Relaxed structures from a DFT study of these cases:
- a 2-atom Ir cluster on bare wurtzite ZnO(10-10)
- a single Ir adatom on bare wurtzite ZnO(10-10)
- a 3-atom Ir cluster on bare wurtzite ZnO(10-10)
- a 4-atom Ir cluster on bare wurtzite ZnO(10-10)
- a 5-atom Ir cluster on bare wurtzite ZnO(10-10)
- a 6-atom Ir cluster on bare wurtzite ZnO(10-10)

They can include metastable forms and reference structures, such as a clean host or a free molecule. Learned potentials proposed many of the starting structures, and made any amorphous part.

A slab (Ir6O64Zn64, net moment 5.5 μB), relaxed in r2SCAN+rVV10 with the first 64 atoms held:
134
Lattice="12.9027 0 0 0 10.3924 0 0 0 27.8" pbc="T T F"
O 1.607 1.972 2
O 4.833 1.972 2
O 8.059 1.972 2
O 11.284 1.972 2
O 1.607 7.168 2
O 4.833 7.168 2
O 8.059 7.168 2
O 11.284 7.168 2
Zn 1.607 0.163 2.344
Zn 4.833 0.163 2.344
Zn 8.059 0.163 2.344
Zn 11.284 0.163 2.344
Zn 1.607 5.359 2.344
Zn 4.833 5.359 2.344
Zn 8.059 5.359 2.344
Zn 11.284 5.359 2.344
Zn 3.22 2.578 2.815
Zn 6.446 2.578 2.815
Zn 9.671 2.578 2.815
Zn 12.897 2.578 2.815
Zn 3.22 7.774 2.815
Zn 6.446 7.774 2.815
Zn 9.671 7.774 2.815
Zn 12.897 7.774 2.815
O 3.22 4.541 2.964
O 6.446 4.541 2.964
O 9.671 4.541 2.964
O 12.897 4.541 2.964
O 3.22 9.737 2.964
O 6.446 9.737 2.964
O 9.671 9.737 2.964
O 12.897 9.737 2.964
O 3.22 1.941 4.765
O 6.446 1.941 4.765
O 9.671 1.941 4.765
O 12.897 1.941 4.765
O 3.22 7.137 4.765
O 6.446 7.137 4.765
O 9.671 7.137 4.765
O 12.897 7.137 4.765
Zn 3.22 5.179 4.878
Zn 6.446 5.179 4.878
Zn 9.671 5.179 4.878
Zn 12.897 5.179 4.878
Zn 3.22 10.376 4.878
Zn 6.446 10.376 4.878
Zn 9.671 10.376 4.878
Zn 12.897 10.376 4.878
Zn 1.607 2.556 5.675
Zn 4.833 2.556 5.675
Zn 8.059 2.556 5.675
Zn 11.284 2.556 5.675
Zn 1.607 7.752 5.675
Zn 4.833 7.752 5.675
Zn 8.059 7.752 5.675
Zn 11.284 7.752 5.675
O 1.607 4.53 5.758
O 4.833 4.53 5.758
O 8.059 4.53 5.758
O 11.284 4.53 5.758
O 1.607 9.726 5.758
O 4.833 9.726 5.758
O 8.059 9.726 5.758
O 11.284 9.726 5.758
O 1.585 7.121 7.528
O 4.855 7.121 7.528
O 1.606 1.944 7.575
O 4.835 1.945 7.575
O 8.054 1.928 7.579
O 11.29 1.928 7.579
Zn 8.055 5.143 7.645
Zn 11.288 5.143 7.645
Zn 1.605 5.153 7.626
Zn 4.835 5.153 7.626
O 8.07 7.116 7.555
O 11.273 7.116 7.555
Zn 8.063 10.341 7.649
Zn 11.28 10.34 7.649
Zn 1.591 10.371 7.624
Zn 4.85 10.371 7.624
Zn 3.22 7.872 8.274
Zn 6.456 7.801 8.4
Zn 12.887 7.801 8.4
Zn 3.22 2.521 8.481
Zn 6.446 2.553 8.478
Zn 9.672 2.578 8.453
Zn 12.898 2.552 8.478
Zn 9.672 7.744 8.47
O 0.015 4.517 8.588
O 3.22 4.485 8.555
O 6.426 4.517 8.588
O 9.672 4.538 8.585
O 9.671 9.712 8.575
O 0.01 9.76 8.603
O 3.22 9.817 8.584
O 6.43 9.76 8.603
O 3.22 7.145 10.056
O 6.505 7.126 10.263
O 12.839 7.125 10.263
O 0.047 1.935 10.431
O 6.393 1.935 10.431
O 9.672 1.913 10.37
Zn 3.22 5.226 10.356
O 9.671 7.119 10.402
O 3.22 1.965 10.466
Zn 6.517 5.186 10.47
Zn 9.671 5.151 10.542
Zn 12.827 5.185 10.47
Zn 0.024 10.334 10.547
Zn 3.22 10.344 10.509
Zn 6.416 10.334 10.547
Zn 9.672 10.337 10.515
Zn 8.06 2.701 11.013
Zn 11.283 2.702 11.013
Zn 1.623 7.662 11.012
Zn 4.817 7.662 11.012
Zn 8.056 7.952 11.013
Zn 11.288 7.951 11.013
Zn 1.609 2.781 11.097
Zn 4.831 2.781 11.096
O 8.05 4.518 11.36
O 11.293 4.519 11.361
O 1.626 4.657 11.442
O 4.815 4.657 11.441
O 1.643 9.691 11.45
O 4.797 9.691 11.45
O 8.044 9.766 11.357
O 11.299 9.765 11.356
Ir 2.007 6.026 13.035
Ir 4.434 6.026 13.035
Ir 2.014 8.581 13.251
Ir 4.426 8.58 13.252
Ir 2.051 7.142 15.174
Ir 4.39 7.141 15.174

A slab (Ir6O64Zn64), relaxed in r2SCAN+rVV10 with the first 64 atoms held:
134
Lattice="12.9027 0 0 0 10.3924 0 0 0 27.8" pbc="T T F"
O 1.607 1.972 2
O 4.833 1.972 2
O 8.059 1.972 2
O 11.284 1.972 2
O 1.607 7.168 2
O 4.833 7.168 2
O 8.059 7.168 2
O 11.284 7.168 2
Zn 1.607 0.163 2.344
Zn 4.833 0.163 2.344
Zn 8.059 0.163 2.344
Zn 11.284 0.163 2.344
Zn 1.607 5.359 2.344
Zn 4.833 5.359 2.344
Zn 8.059 5.359 2.344
Zn 11.284 5.359 2.344
Zn 3.22 2.578 2.815
Zn 6.446 2.578 2.815
Zn 9.671 2.578 2.815
Zn 12.897 2.578 2.815
Zn 3.22 7.774 2.815
Zn 6.446 7.774 2.815
Zn 9.671 7.774 2.815
Zn 12.897 7.774 2.815
O 3.22 4.541 2.964
O 6.446 4.541 2.964
O 9.671 4.541 2.964
O 12.897 4.541 2.964
O 3.22 9.737 2.964
O 6.446 9.737 2.964
O 9.671 9.737 2.964
O 12.897 9.737 2.964
O 3.22 1.941 4.765
O 6.446 1.941 4.765
O 9.671 1.941 4.765
O 12.897 1.941 4.765
O 3.22 7.137 4.765
O 6.446 7.137 4.765
O 9.671 7.137 4.765
O 12.897 7.137 4.765
Zn 3.22 5.179 4.878
Zn 6.446 5.179 4.878
Zn 9.671 5.179 4.878
Zn 12.897 5.179 4.878
Zn 3.22 10.376 4.878
Zn 6.446 10.376 4.878
Zn 9.671 10.376 4.878
Zn 12.897 10.376 4.878
Zn 1.607 2.556 5.675
Zn 4.833 2.556 5.675
Zn 8.059 2.556 5.675
Zn 11.284 2.556 5.675
Zn 1.607 7.752 5.675
Zn 4.833 7.752 5.675
Zn 8.059 7.752 5.675
Zn 11.284 7.752 5.675
O 1.607 4.53 5.758
O 4.833 4.53 5.758
O 8.059 4.53 5.758
O 11.284 4.53 5.758
O 1.607 9.726 5.758
O 4.833 9.726 5.758
O 8.059 9.726 5.758
O 11.284 9.726 5.758
O 4.861 1.944 7.558
O 8.059 1.927 7.557
O 11.255 1.944 7.558
O 1.607 1.964 7.565
Zn 1.605 5.177 7.623
Zn 4.866 5.179 7.619
Zn 8.058 5.181 7.648
Zn 11.247 5.177 7.619
O 1.611 7.132 7.55
O 4.855 7.133 7.559
O 8.06 7.145 7.624
O 11.264 7.132 7.559
Zn 8.06 10.327 7.642
Zn 1.608 10.371 7.622
Zn 4.876 10.352 7.627
Zn 11.241 10.352 7.627
Zn 3.241 2.574 8.419
Zn 12.874 2.571 8.421
Zn 12.89 7.81 8.444
Zn 6.464 2.572 8.46
Zn 9.653 2.568 8.463
O 3.244 4.538 8.524
O 12.869 4.535 8.524
Zn 3.231 7.806 8.452
O 3.236 9.76 8.461
O 12.881 9.763 8.462
O 6.445 4.54 8.608
O 9.669 4.537 8.608
Zn 6.413 7.753 8.572
Zn 9.707 7.754 8.572
O 6.458 9.717 8.551
O 9.661 9.718 8.554
O 3.259 1.887 10.306
O 12.851 1.879 10.309
Zn 3.253 5.287 10.336
Zn 12.851 5.29 10.335
O 0 7.214 10.295
O 3.239 7.211 10.307
O 6.496 1.884 10.357
O 9.627 1.88 10.362
Zn 3.272 10.248 10.403
Zn 12.843 10.239 10.409
Zn 6.48 5.207 10.509
Zn 9.63 5.205 10.511
O 6.359 7.141 10.499
O 9.76 7.138 10.496
Zn 6.466 10.26 10.502
Zn 9.662 10.254 10.508
Zn 1.603 2.462 10.95
Zn 4.865 2.504 11.036
Zn 11.255 2.521 11.037
Zn 8.062 2.731 11.022
O 1.598 4.375 11.03
Zn 8.061 7.863 11.048
Zn 1.616 7.936 11.213
O 1.609 9.849 11.18
O 11.277 9.728 11.305
O 4.843 9.761 11.302
O 4.846 4.38 11.368
O 11.261 4.391 11.373
O 8.053 4.542 11.376
O 8.061 9.691 11.353
Zn 11.432 7.836 11.561
Zn 4.704 7.868 11.566
Ir 1.613 5.346 12.814
Ir 12.067 5.36 12.931
Ir 4.04 5.287 12.953
Ir 1.631 7.48 13.681
Ir 3.974 7.378 13.967
Ir 12.201 7.432 13.992

A slab (Ir6O64Zn64, net moment 5.8 μB), relaxed in r2SCAN+rVV10 with the first 64 atoms held:
134
Lattice="12.9027 0 0 0 10.3924 0 0 0 27.8" pbc="T T F"
O 1.607 1.972 2
O 4.833 1.972 2
O 8.059 1.972 2
O 11.284 1.972 2
O 1.607 7.168 2
O 4.833 7.168 2
O 8.059 7.168 2
O 11.284 7.168 2
Zn 1.607 0.163 2.344
Zn 4.833 0.163 2.344
Zn 8.059 0.163 2.344
Zn 11.284 0.163 2.344
Zn 1.607 5.359 2.344
Zn 4.833 5.359 2.344
Zn 8.059 5.359 2.344
Zn 11.284 5.359 2.344
Zn 3.22 2.578 2.815
Zn 6.446 2.578 2.815
Zn 9.671 2.578 2.815
Zn 12.897 2.578 2.815
Zn 3.22 7.774 2.815
Zn 6.446 7.774 2.815
Zn 9.671 7.774 2.815
Zn 12.897 7.774 2.815
O 3.22 4.541 2.964
O 6.446 4.541 2.964
O 9.671 4.541 2.964
O 12.897 4.541 2.964
O 3.22 9.737 2.964
O 6.446 9.737 2.964
O 9.671 9.737 2.964
O 12.897 9.737 2.964
O 3.22 1.941 4.765
O 6.446 1.941 4.765
O 9.671 1.941 4.765
O 12.897 1.941 4.765
O 3.22 7.137 4.765
O 6.446 7.137 4.765
O 9.671 7.137 4.765
O 12.897 7.137 4.765
Zn 3.22 5.179 4.878
Zn 6.446 5.179 4.878
Zn 9.671 5.179 4.878
Zn 12.897 5.179 4.878
Zn 3.22 10.376 4.878
Zn 6.446 10.376 4.878
Zn 9.671 10.376 4.878
Zn 12.897 10.376 4.878
Zn 1.607 2.556 5.675
Zn 4.833 2.556 5.675
Zn 8.059 2.556 5.675
Zn 11.284 2.556 5.675
Zn 1.607 7.752 5.675
Zn 4.833 7.752 5.675
Zn 8.059 7.752 5.675
Zn 11.284 7.752 5.675
O 1.607 4.53 5.758
O 4.833 4.53 5.758
O 8.059 4.53 5.758
O 11.284 4.53 5.758
O 1.607 9.726 5.758
O 4.833 9.726 5.758
O 8.059 9.726 5.758
O 11.284 9.726 5.758
O 1.585 7.121 7.528
O 4.855 7.121 7.528
O 1.606 1.944 7.575
O 4.835 1.945 7.575
O 8.054 1.928 7.579
O 11.29 1.928 7.579
Zn 8.055 5.143 7.645
Zn 11.288 5.143 7.645
Zn 1.605 5.153 7.626
Zn 4.835 5.153 7.626
O 8.07 7.116 7.555
O 11.273 7.116 7.555
Zn 8.063 10.341 7.649
Zn 11.28 10.34 7.649
Zn 1.591 10.371 7.624
Zn 4.85 10.371 7.624
Zn 3.22 7.872 8.274
Zn 6.456 7.801 8.4
Zn 12.887 7.801 8.4
Zn 3.22 2.521 8.481
Zn 6.446 2.553 8.478
Zn 9.672 2.578 8.453
Zn 12.898 2.552 8.478
Zn 9.672 7.744 8.47
O 0.015 4.517 8.588
O 3.22 4.485 8.555
O 6.426 4.517 8.588
O 9.672 4.538 8.585
O 9.671 9.712 8.575
O 0.01 9.76 8.603
O 3.22 9.817 8.584
O 6.43 9.76 8.603
O 3.22 7.145 10.056
O 6.505 7.126 10.263
O 12.839 7.125 10.263
O 0.047 1.935 10.431
O 6.393 1.935 10.431
O 9.672 1.913 10.37
Zn 3.22 5.226 10.356
O 9.671 7.119 10.402
O 3.22 1.965 10.466
Zn 6.517 5.186 10.47
Zn 9.671 5.151 10.542
Zn 12.827 5.185 10.47
Zn 0.024 10.334 10.547
Zn 3.22 10.344 10.509
Zn 6.416 10.334 10.547
Zn 9.672 10.337 10.515
Zn 8.06 2.701 11.013
Zn 11.283 2.702 11.013
Zn 1.623 7.662 11.012
Zn 4.817 7.662 11.012
Zn 8.056 7.952 11.013
Zn 11.288 7.951 11.013
Zn 1.609 2.781 11.097
Zn 4.831 2.781 11.096
O 8.05 4.518 11.36
O 11.293 4.519 11.361
O 1.626 4.657 11.442
O 4.815 4.657 11.441
O 1.643 9.691 11.45
O 4.797 9.691 11.45
O 8.044 9.766 11.357
O 11.299 9.765 11.356
Ir 2.007 6.026 13.035
Ir 4.434 6.026 13.035
Ir 2.014 8.581 13.251
Ir 4.426 8.58 13.252
Ir 2.051 7.142 15.174
Ir 4.39 7.141 15.174

A slab (Ir6O64Zn64, net moment 2 μB), relaxed in r2SCAN+rVV10 with the first 64 atoms held:
134
Lattice="12.9027 0 0 0 10.3924 0 0 0 27.8" pbc="T T F"
O 1.607 1.972 2
O 4.833 1.972 2
O 8.059 1.972 2
O 11.284 1.972 2
O 1.607 7.168 2
O 4.833 7.168 2
O 8.059 7.168 2
O 11.284 7.168 2
Zn 1.607 0.163 2.344
Zn 4.833 0.163 2.344
Zn 8.059 0.163 2.344
Zn 11.284 0.163 2.344
Zn 1.607 5.359 2.344
Zn 4.833 5.359 2.344
Zn 8.059 5.359 2.344
Zn 11.284 5.359 2.344
Zn 3.22 2.578 2.815
Zn 6.446 2.578 2.815
Zn 9.671 2.578 2.815
Zn 12.897 2.578 2.815
Zn 3.22 7.774 2.815
Zn 6.446 7.774 2.815
Zn 9.671 7.774 2.815
Zn 12.897 7.774 2.815
O 3.22 4.541 2.964
O 6.446 4.541 2.964
O 9.671 4.541 2.964
O 12.897 4.541 2.964
O 3.22 9.737 2.964
O 6.446 9.737 2.964
O 9.671 9.737 2.964
O 12.897 9.737 2.964
O 3.22 1.941 4.765
O 6.446 1.941 4.765
O 9.671 1.941 4.765
O 12.897 1.941 4.765
O 3.22 7.137 4.765
O 6.446 7.137 4.765
O 9.671 7.137 4.765
O 12.897 7.137 4.765
Zn 3.22 5.179 4.878
Zn 6.446 5.179 4.878
Zn 9.671 5.179 4.878
Zn 12.897 5.179 4.878
Zn 3.22 10.376 4.878
Zn 6.446 10.376 4.878
Zn 9.671 10.376 4.878
Zn 12.897 10.376 4.878
Zn 1.607 2.556 5.675
Zn 4.833 2.556 5.675
Zn 8.059 2.556 5.675
Zn 11.284 2.556 5.675
Zn 1.607 7.752 5.675
Zn 4.833 7.752 5.675
Zn 8.059 7.752 5.675
Zn 11.284 7.752 5.675
O 1.607 4.53 5.758
O 4.833 4.53 5.758
O 8.059 4.53 5.758
O 11.284 4.53 5.758
O 1.607 9.726 5.758
O 4.833 9.726 5.758
O 8.059 9.726 5.758
O 11.284 9.726 5.758
O 1.614 1.913 7.54
O 4.826 1.912 7.54
O 8.056 1.899 7.532
O 11.286 1.899 7.532
O 8.062 7.143 7.535
O 11.281 7.143 7.535
Zn 1.618 5.158 7.643
Zn 4.822 5.158 7.643
Zn 8.072 5.18 7.624
Zn 11.27 5.18 7.624
O 1.601 7.134 7.571
O 4.84 7.134 7.571
Zn 1.596 10.333 7.652
Zn 4.844 10.333 7.653
Zn 8.071 10.331 7.651
Zn 11.272 10.331 7.651
Zn 9.671 2.543 8.425
Zn 6.453 2.583 8.398
Zn 12.89 2.583 8.399
Zn 3.22 2.532 8.453
O 6.464 4.545 8.534
O 9.671 4.499 8.527
O 12.878 4.545 8.535
Zn 6.474 7.744 8.482
Zn 12.869 7.744 8.482
Zn 3.22 7.776 8.459
Zn 9.671 7.765 8.461
O 3.22 4.507 8.569
O 3.22 9.735 8.568
O 6.473 9.714 8.6
O 12.87 9.714 8.599
O 9.671 9.734 8.685
O 0.12 1.97 10.247
O 6.32 1.97 10.247
O 9.672 6.934 10.182
O 9.671 1.99 10.276
O 6.49 7.054 10.338
O 12.853 7.054 10.337
O 3.22 1.881 10.375
Zn 9.671 4.957 10.436
O 3.22 7.133 10.366
Zn 0.087 0.003 10.472
Zn 6.354 0.003 10.472
Zn 9.671 0.003 10.535
Zn 6.442 5.082 10.455
Zn 12.9 5.082 10.455
Zn 3.22 5.181 10.51
Zn 3.22 10.299 10.547
Zn 1.656 2.783 10.983
Zn 4.785 2.783 10.983
Zn 1.55 7.848 11.005
Zn 4.891 7.848 11.004
Zn 7.994 2.314 11.225
Zn 11.349 2.314 11.225
Zn 8.15 7.408 11.344
Zn 11.193 7.409 11.344
O 1.597 9.665 11.342
O 4.844 9.665 11.341
O 7.983 4.225 11.405
O 11.359 4.224 11.406
O 1.606 4.588 11.354
O 4.834 4.588 11.355
O 7.914 0.371 11.659
O 11.428 0.369 11.657
Ir 8.494 9.287 12.843
Ir 10.852 9.287 12.845
Ir 8.493 5.497 12.931
Ir 10.851 5.498 12.931
Ir 8.496 7.41 14.329
Ir 10.846 7.41 14.331

A slab (Ir6O64Zn64), relaxed in PBEsol with the first 64 atoms held:
134
Lattice="12.9027 0 0 0 10.3924 0 0 0 27.8" pbc="T T F"
O 1.607 1.972 2
O 4.833 1.972 2
O 8.059 1.972 2
O 11.284 1.972 2
O 1.607 7.168 2
O 4.833 7.168 2
O 8.059 7.168 2
O 11.284 7.168 2
Zn 1.607 0.163 2.344
Zn 4.833 0.163 2.344
Zn 8.059 0.163 2.344
Zn 11.284 0.163 2.344
Zn 1.607 5.359 2.344
Zn 4.833 5.359 2.344
Zn 8.059 5.359 2.344
Zn 11.284 5.359 2.344
Zn 3.22 2.578 2.815
Zn 6.446 2.578 2.815
Zn 9.671 2.578 2.815
Zn 12.897 2.578 2.815
Zn 3.22 7.774 2.815
Zn 6.446 7.774 2.815
Zn 9.671 7.774 2.815
Zn 12.897 7.774 2.815
O 3.22 4.541 2.964
O 6.446 4.541 2.964
O 9.671 4.541 2.964
O 12.897 4.541 2.964
O 3.22 9.737 2.964
O 6.446 9.737 2.964
O 9.671 9.737 2.964
O 12.897 9.737 2.964
O 3.22 1.941 4.765
O 6.446 1.941 4.765
O 9.671 1.941 4.765
O 12.897 1.941 4.765
O 3.22 7.137 4.765
O 6.446 7.137 4.765
O 9.671 7.137 4.765
O 12.897 7.137 4.765
Zn 3.22 5.179 4.878
Zn 6.446 5.179 4.878
Zn 9.671 5.179 4.878
Zn 12.897 5.179 4.878
Zn 3.22 10.376 4.878
Zn 6.446 10.376 4.878
Zn 9.671 10.376 4.878
Zn 12.897 10.376 4.878
Zn 1.607 2.556 5.675
Zn 4.833 2.556 5.675
Zn 8.059 2.556 5.675
Zn 11.284 2.556 5.675
Zn 1.607 7.752 5.675
Zn 4.833 7.752 5.675
Zn 8.059 7.752 5.675
Zn 11.284 7.752 5.675
O 1.607 4.53 5.758
O 4.833 4.53 5.758
O 8.059 4.53 5.758
O 11.284 4.53 5.758
O 1.607 9.726 5.758
O 4.833 9.726 5.758
O 8.059 9.726 5.758
O 11.284 9.726 5.758
O 4.86 1.945 7.562
O 8.059 1.928 7.562
O 11.257 1.944 7.561
O 1.607 1.965 7.571
Zn 1.606 5.174 7.63
Zn 4.865 5.179 7.625
Zn 11.251 5.178 7.624
O 1.608 7.13 7.553
O 4.854 7.134 7.563
O 8.059 7.145 7.627
O 11.264 7.134 7.563
Zn 8.059 10.326 7.647
Zn 1.607 10.369 7.626
Zn 4.872 10.351 7.631
Zn 11.245 10.351 7.631
Zn 8.059 5.18 7.653
Zn 3.242 2.575 8.431
Zn 12.875 2.572 8.432
Zn 6.463 2.57 8.469
Zn 9.654 2.568 8.47
O 3.246 4.541 8.545
O 12.869 4.538 8.544
Zn 3.228 7.8 8.46
Zn 12.89 7.803 8.458
O 3.235 9.757 8.469
O 12.882 9.759 8.471
O 6.445 4.54 8.618
O 9.672 4.538 8.619
Zn 6.413 7.755 8.578
Zn 9.706 7.756 8.578
O 6.456 9.72 8.559
O 9.661 9.721 8.561
O 3.269 1.866 10.318
O 12.845 1.865 10.321
O 3.234 7.215 10.317
O 12.893 7.214 10.314
O 6.496 1.88 10.372
O 9.627 1.881 10.376
Zn 3.246 5.291 10.364
Zn 12.868 5.291 10.361
Zn 3.271 10.225 10.417
Zn 12.843 10.223 10.422
Zn 6.491 5.213 10.518
Zn 9.623 5.213 10.518
O 6.355 7.144 10.511
O 9.764 7.142 10.509
Zn 6.461 10.253 10.516
Zn 9.662 10.253 10.521
Zn 1.606 2.437 10.946
Zn 4.865 2.508 11.044
Zn 11.255 2.528 11.041
Zn 8.061 2.748 11.013
O 1.603 4.343 11.042
Zn 8.061 7.873 11.036
O 1.607 9.839 11.199
Zn 1.611 7.918 11.253
O 11.275 9.739 11.328
O 4.843 9.755 11.327
O 4.873 4.382 11.415
O 11.245 4.397 11.421
O 8.057 4.551 11.4
O 8.06 9.697 11.37
Zn 11.431 7.845 11.589
Zn 4.695 7.86 11.589
Ir 1.609 5.36 12.807
Ir 4.027 5.294 12.951
Ir 12.093 5.321 12.953
Ir 1.621 7.483 13.716
Ir 3.95 7.371 13.986
Ir 12.195 7.396 13.993

A slab (Ir6O64Zn64), relaxed in rev-vdW-DF2 with the first 64 atoms held:
134
Lattice="12.9027 0 0 0 10.3924 0 0 0 27.8" pbc="T T F"
O 1.607 1.972 2
O 4.833 1.972 2
O 8.059 1.972 2
O 11.284 1.972 2
O 1.607 7.168 2
O 4.833 7.168 2
O 8.059 7.168 2
O 11.284 7.168 2
Zn 1.607 0.163 2.344
Zn 4.833 0.163 2.344
Zn 8.059 0.163 2.344
Zn 11.284 0.163 2.344
Zn 1.607 5.359 2.344
Zn 4.833 5.359 2.344
Zn 8.059 5.359 2.344
Zn 11.284 5.359 2.344
Zn 3.22 2.578 2.815
Zn 6.446 2.578 2.815
Zn 9.671 2.578 2.815
Zn 12.897 2.578 2.815
Zn 3.22 7.774 2.815
Zn 6.446 7.774 2.815
Zn 9.671 7.774 2.815
Zn 12.897 7.774 2.815
O 3.22 4.541 2.964
O 6.446 4.541 2.964
O 9.671 4.541 2.964
O 12.897 4.541 2.964
O 3.22 9.737 2.964
O 6.446 9.737 2.964
O 9.671 9.737 2.964
O 12.897 9.737 2.964
O 3.22 1.941 4.765
O 6.446 1.941 4.765
O 9.671 1.941 4.765
O 12.897 1.941 4.765
O 3.22 7.137 4.765
O 6.446 7.137 4.765
O 9.671 7.137 4.765
O 12.897 7.137 4.765
Zn 3.22 5.179 4.878
Zn 6.446 5.179 4.878
Zn 9.671 5.179 4.878
Zn 12.897 5.179 4.878
Zn 3.22 10.376 4.878
Zn 6.446 10.376 4.878
Zn 9.671 10.376 4.878
Zn 12.897 10.376 4.878
Zn 1.607 2.556 5.675
Zn 4.833 2.556 5.675
Zn 8.059 2.556 5.675
Zn 11.284 2.556 5.675
Zn 1.607 7.752 5.675
Zn 4.833 7.752 5.675
Zn 8.059 7.752 5.675
Zn 11.284 7.752 5.675
O 1.607 4.53 5.758
O 4.833 4.53 5.758
O 8.059 4.53 5.758
O 11.284 4.53 5.758
O 1.607 9.726 5.758
O 4.833 9.726 5.758
O 8.059 9.726 5.758
O 11.284 9.726 5.758
O 4.86 1.945 7.582
O 8.059 1.93 7.584
O 11.257 1.944 7.582
O 1.607 1.962 7.588
Zn 4.864 5.168 7.649
Zn 11.25 5.167 7.65
O 1.609 7.134 7.579
O 4.852 7.135 7.587
O 8.06 7.146 7.65
O 11.266 7.135 7.587
Zn 1.607 10.358 7.648
Zn 1.605 5.167 7.652
Zn 8.059 5.171 7.679
Zn 4.873 10.341 7.654
Zn 8.059 10.317 7.671
Zn 11.245 10.341 7.655
Zn 3.24 2.561 8.486
Zn 6.462 2.558 8.527
Zn 9.655 2.555 8.529
Zn 12.876 2.557 8.488
Zn 3.229 7.782 8.531
Zn 12.891 7.785 8.526
O 3.235 9.753 8.529
O 12.883 9.756 8.53
O 3.242 4.539 8.596
O 12.872 4.536 8.596
Zn 6.413 7.741 8.635
Zn 9.706 7.742 8.635
O 6.456 9.72 8.619
O 9.662 9.721 8.621
O 6.444 4.541 8.676
O 9.671 4.538 8.676
O 3.264 1.877 10.388
O 6.495 1.885 10.446
O 12.848 1.875 10.392
Zn 3.247 5.273 10.434
Zn 12.864 5.274 10.432
O 3.239 7.21 10.413
O 12.896 7.209 10.406
O 9.629 1.885 10.452
Zn 3.269 10.225 10.486
Zn 12.845 10.221 10.492
Zn 6.484 5.197 10.597
Zn 9.628 5.196 10.598
O 6.354 7.142 10.587
O 9.765 7.139 10.584
Zn 6.465 10.248 10.59
Zn 9.66 10.246 10.597
Zn 1.606 2.424 11.094
Zn 4.861 2.476 11.189
Zn 11.258 2.499 11.187
Zn 8.061 2.724 11.165
O 1.603 4.351 11.172
Zn 8.061 7.857 11.184
O 1.608 9.853 11.317
Zn 1.613 7.92 11.375
O 4.841 9.776 11.438
O 11.279 9.751 11.439
O 4.846 4.379 11.508
O 11.267 4.396 11.517
O 8.055 4.55 11.517
O 8.06 9.7 11.491
Zn 11.425 7.842 11.706
Zn 4.706 7.866 11.709
Ir 1.609 5.349 12.966
Ir 4.045 5.277 13.099
Ir 12.073 5.327 13.099
Ir 1.63 7.491 13.87
Ir 3.98 7.372 14.137
Ir 12.182 7.417 14.147

A slab (Ir6O64Zn64, net moment 3 μB), relaxed in PBEsol with the first 64 atoms held:
134
Lattice="12.9027 0 0 0 10.3924 0 0 0 27.8" pbc="T T F"
O 1.607 1.972 2
O 4.833 1.972 2
O 8.059 1.972 2
O 11.284 1.972 2
O 1.607 7.168 2
O 4.833 7.168 2
O 8.059 7.168 2
O 11.284 7.168 2
Zn 1.607 0.163 2.344
Zn 4.833 0.163 2.344
Zn 8.059 0.163 2.344
Zn 11.284 0.163 2.344
Zn 1.607 5.359 2.344
Zn 4.833 5.359 2.344
Zn 8.059 5.359 2.344
Zn 11.284 5.359 2.344
Zn 3.22 2.578 2.815
Zn 6.446 2.578 2.815
Zn 9.671 2.578 2.815
Zn 12.897 2.578 2.815
Zn 3.22 7.774 2.815
Zn 6.446 7.774 2.815
Zn 9.671 7.774 2.815
Zn 12.897 7.774 2.815
O 3.22 4.541 2.964
O 6.446 4.541 2.964
O 9.671 4.541 2.964
O 12.897 4.541 2.964
O 3.22 9.737 2.964
O 6.446 9.737 2.964
O 9.671 9.737 2.964
O 12.897 9.737 2.964
O 3.22 1.941 4.765
O 6.446 1.941 4.765
O 9.671 1.941 4.765
O 12.897 1.941 4.765
O 3.22 7.137 4.765
O 6.446 7.137 4.765
O 9.671 7.137 4.765
O 12.897 7.137 4.765
Zn 3.22 5.179 4.878
Zn 6.446 5.179 4.878
Zn 9.671 5.179 4.878
Zn 12.897 5.179 4.878
Zn 3.22 10.376 4.878
Zn 6.446 10.376 4.878
Zn 9.671 10.376 4.878
Zn 12.897 10.376 4.878
Zn 1.607 2.556 5.675
Zn 4.833 2.556 5.675
Zn 8.059 2.556 5.675
Zn 11.284 2.556 5.675
Zn 1.607 7.752 5.675
Zn 4.833 7.752 5.675
Zn 8.059 7.752 5.675
Zn 11.284 7.752 5.675
O 1.607 4.53 5.758
O 4.833 4.53 5.758
O 8.059 4.53 5.758
O 11.284 4.53 5.758
O 1.607 9.726 5.758
O 4.833 9.726 5.758
O 8.059 9.726 5.758
O 11.284 9.726 5.758
O 1.584 7.121 7.531
O 4.856 7.121 7.531
O 1.607 1.946 7.582
O 4.833 1.946 7.582
O 8.052 1.927 7.583
O 11.291 1.927 7.583
Zn 8.056 5.14 7.648
Zn 11.286 5.14 7.648
Zn 1.606 5.152 7.631
Zn 4.834 5.152 7.631
O 8.07 7.115 7.558
O 11.272 7.115 7.558
Zn 1.591 10.371 7.628
Zn 4.849 10.371 7.628
Zn 8.062 10.339 7.653
Zn 11.281 10.339 7.653
Zn 3.22 7.877 8.271
Zn 6.457 7.804 8.404
Zn 12.886 7.804 8.404
Zn 3.22 2.523 8.496
Zn 6.445 2.552 8.487
Zn 9.671 2.575 8.46
Zn 12.898 2.552 8.487
Zn 9.671 7.745 8.476
O 0.015 4.518 8.599
O 3.22 4.49 8.58
O 6.425 4.518 8.599
O 9.671 4.536 8.595
O 9.671 9.713 8.587
O 0.013 9.763 8.618
O 3.22 9.822 8.607
O 6.427 9.763 8.618
O 3.22 7.151 10.052
O 6.508 7.127 10.27
O 12.835 7.127 10.27
O 0.047 1.931 10.448
O 6.393 1.931 10.448
O 9.671 1.907 10.383
Zn 3.22 5.234 10.382
O 9.671 7.113 10.411
O 3.22 1.963 10.491
Zn 6.532 5.188 10.479
Zn 12.811 5.188 10.479
Zn 3.22 10.34 10.533
Zn 9.671 10.335 10.533
Zn 9.671 5.147 10.556
Zn 0.018 10.332 10.565
Zn 6.422 10.332 10.565
Zn 8.062 2.713 11.008
Zn 11.28 2.714 11.008
Zn 1.622 7.646 11.019
Zn 4.818 7.646 11.02
Zn 8.061 7.965 11.008
Zn 11.282 7.964 11.008
Zn 1.606 2.79 11.102
Zn 4.834 2.791 11.102
O 8.053 4.522 11.389
O 11.289 4.522 11.389
O 8.046 9.771 11.386
O 11.297 9.771 11.386
O 1.611 4.664 11.477
O 4.829 4.665 11.478
O 1.635 9.704 11.502
O 4.805 9.704 11.502
Ir 2.006 6.022 13.034
Ir 4.432 6.023 13.035
Ir 2.021 8.585 13.244
Ir 4.419 8.585 13.244
Ir 2.05 7.153 15.143
Ir 4.393 7.154 15.143
